Relaxed structures: Fm-3m Au(111) on P63/mmc AuSn(0001)

7 cells of Au(111) on 3 of AuSn(0001), with [2-31] along [1-100]; the film is strained by −2.4% and −2.4% in the plane and +3.2% along its normal. The learned potential PET-MAD placed the film on the substrate, for up to three pairs of terminations. DFT then relaxed up to 6 Å on each side of the interface, with the rest of the substrate held and the rest of the film rigid, and the same atoms of each slab alone.

The interface (Au50Sn15), relaxed in r2SCAN+rVV10:
65
Lattice="0 7.5072 0 -6.5014 -3.7536 0 0 0 38.4" pbc="T T F"
Sn -4.341 -2.502 6.923
Sn -2.174 1.251 6.923
Sn -0.007 5.005 6.923
Au -4.341 0 8.109
Au -0.006 0 8.109
Au -2.173 3.754 8.109
Sn -2.17 -1.251 9.557
Sn -4.337 2.502 9.557
Sn -0.003 2.502 9.557
Au -4.337 -0.001 10.987
Au -0.003 0 10.987
Au -2.17 3.753 10.987
Sn -4.334 -2.502 12.396
Sn -2.167 1.251 12.396
Sn 0 5.005 12.396
Au -4.334 0 13.792
Au 0 0 13.792
Au -2.167 3.754 13.792
Sn -4.353 2.494 15.197
Sn -0.003 2.53 15.197
Sn -2.147 6.247 15.195
Au -4.211 -0.047 16.585
Au -0.001 0.13 16.582
Au -2.269 3.681 16.586
Sn -0.002 5.004 17.639
Sn -4.339 -2.495 18.142
Sn -2.164 1.255 18.212
Au -4.549 0.214 19.292
Au -1.876 3.841 19.293
Au -0.062 7.212 19.29
Au -4.304 5.003 20.963
Au -6.229 -0.364 21.406
Au -5.192 2.281 21.393
Au -1.5 5.604 21.392
Au -3.345 0.126 21.682
Au -0.555 0.773 21.691
Au -2.509 2.859 21.701
Au -5.797 -1.943 23.978
Au -3.037 -1.482 23.972
Au -4.917 0.718 23.973
Au -4.025 3.402 23.986
Au -1.175 3.928 23.979
Au -0.267 6.59 23.968
Au -2.119 1.241 24.059
Au -4.575 -0.927 26.426
Au -1.789 -0.391 26.426
Au -6.433 1.217 26.426
Au -3.647 1.754 26.426
Au -0.86 2.29 26.426
Au -5.504 3.899 26.426
Au -2.718 4.435 26.426
Au -6.12 -0.393 28.884
Au -3.333 0.143 28.884
Au -0.547 0.679 28.884
Au -5.191 2.288 28.884
Au -2.404 2.824 28.884
Au -4.262 4.969 28.884
Au -1.476 5.505 28.884
Au -5.812 -2.002 31.403
Au -3.026 -1.466 31.403
Au -4.883 0.679 31.403
Au -2.097 1.216 31.403
Au -3.955 3.361 31.403
Au -1.168 3.897 31.403
Au -0.24 6.578 31.403

The strained slab of Fm-3m Au(111) alone (Au35), relaxed in r2SCAN+rVV10:
35
Lattice="0 7.5072 0 -6.5014 -3.7536 0 0 0 23.04" pbc="T T F"
Au -6.158 -0.363 6.589
Au -3.372 0.173 6.59
Au -0.585 0.709 6.59
Au -5.229 2.318 6.589
Au -2.443 2.854 6.589
Au -4.3 4.999 6.589
Au -1.514 5.535 6.589
Au -5.848 -1.97 9.088
Au -3.062 -1.433 9.088
Au -4.919 0.711 9.089
Au -2.133 1.248 9.089
Au -3.99 3.393 9.088
Au -1.204 3.929 9.089
Au -0.275 6.61 9.089
Au -4.604 -0.897 11.524
Au -1.818 -0.36 11.524
Au -6.462 1.248 11.524
Au -3.675 1.785 11.524
Au -0.889 2.321 11.524
Au -5.533 3.929 11.524
Au -2.746 4.466 11.524
Au -6.148 -0.362 13.981
Au -3.362 0.174 13.981
Au -0.575 0.71 13.981
Au -5.219 2.319 13.981
Au -2.433 2.855 13.981
Au -4.29 5 13.981
Au -1.504 5.536 13.981
Au -5.841 -1.971 16.501
Au -3.055 -1.435 16.501
Au -4.912 0.71 16.501
Au -2.126 1.247 16.501
Au -3.983 3.392 16.501
Au -1.197 3.928 16.501
Au -0.268 6.609 16.501

The interface (Au50Sn15), relaxed in r2SCAN+rVV10:
65
Lattice="0 7.5072 0 -6.5014 -3.7536 0 0 0 38.4" pbc="T T F"
Au -4.341 -0.011 6.799
Au -2.173 3.743 6.799
Au -0.006 7.496 6.799
Sn -2.172 1.244 7.97
Sn -4.339 4.998 7.97
Sn -0.005 4.998 7.97
Au -6.499 -3.75 9.608
Au -4.332 0.003 9.608
Au -2.164 3.757 9.608
Sn -6.499 -1.25 10.967
Sn -2.165 -1.25 10.967
Sn -4.332 2.504 10.967
Au -4.334 0 12.407
Au 0 0 12.407
Au -2.167 3.754 12.407
Sn -4.334 -2.502 13.804
Sn -2.167 1.251 13.804
Sn 0 5.005 13.804
Au -6.496 -3.749 15.206
Au -4.34 0.005 15.211
Au -2.166 3.761 15.209
Sn -6.492 -1.23 16.616
Sn -2.153 -1.238 16.605
Sn -4.329 2.509 16.616
Au -6.478 -3.706 18.055
Au -4.273 0.01 18.068
Au -2.165 3.746 18.061
Sn -6.484 1.27 19.145
Sn -4.302 -2.483 19.275
Sn -2.124 1.268 19.311
Au -4.426 -0.809 21.6
Au -1.637 -0.289 21.648
Au -0.707 2.395 21.626
Au -2.557 4.547 21.561
Au -3.5 1.875 21.684
Au -5.356 4.008 21.671
Au -6.282 1.321 21.778
Au -5.947 -0.297 24.141
Au -3.177 0.258 24.149
Au -0.379 0.79 24.146
Au -2.23 2.954 24.143
Au -4.086 5.088 24.147
Au -1.324 5.626 24.146
Au -5.015 2.41 24.152
Au -5.628 -1.889 26.582
Au -2.842 -1.352 26.582
Au -4.699 0.793 26.582
Au -1.913 1.329 26.582
Au -3.77 3.474 26.582
Au -0.984 4.01 26.582
Au -0.055 6.691 26.582
Au -4.386 -0.818 29.04
Au -1.599 -0.282 29.04
Au -6.243 1.327 29.04
Au -3.457 1.863 29.04
Au -0.671 2.399 29.04
Au -5.315 4.008 29.04
Au -2.528 4.544 29.04
Au -5.936 -0.282 31.559
Au -3.15 0.255 31.559
Au -0.363 0.791 31.559
Au -5.007 2.4 31.559
Au -2.221 2.936 31.559
Au -4.079 5.081 31.559
Au -1.292 5.617 31.559
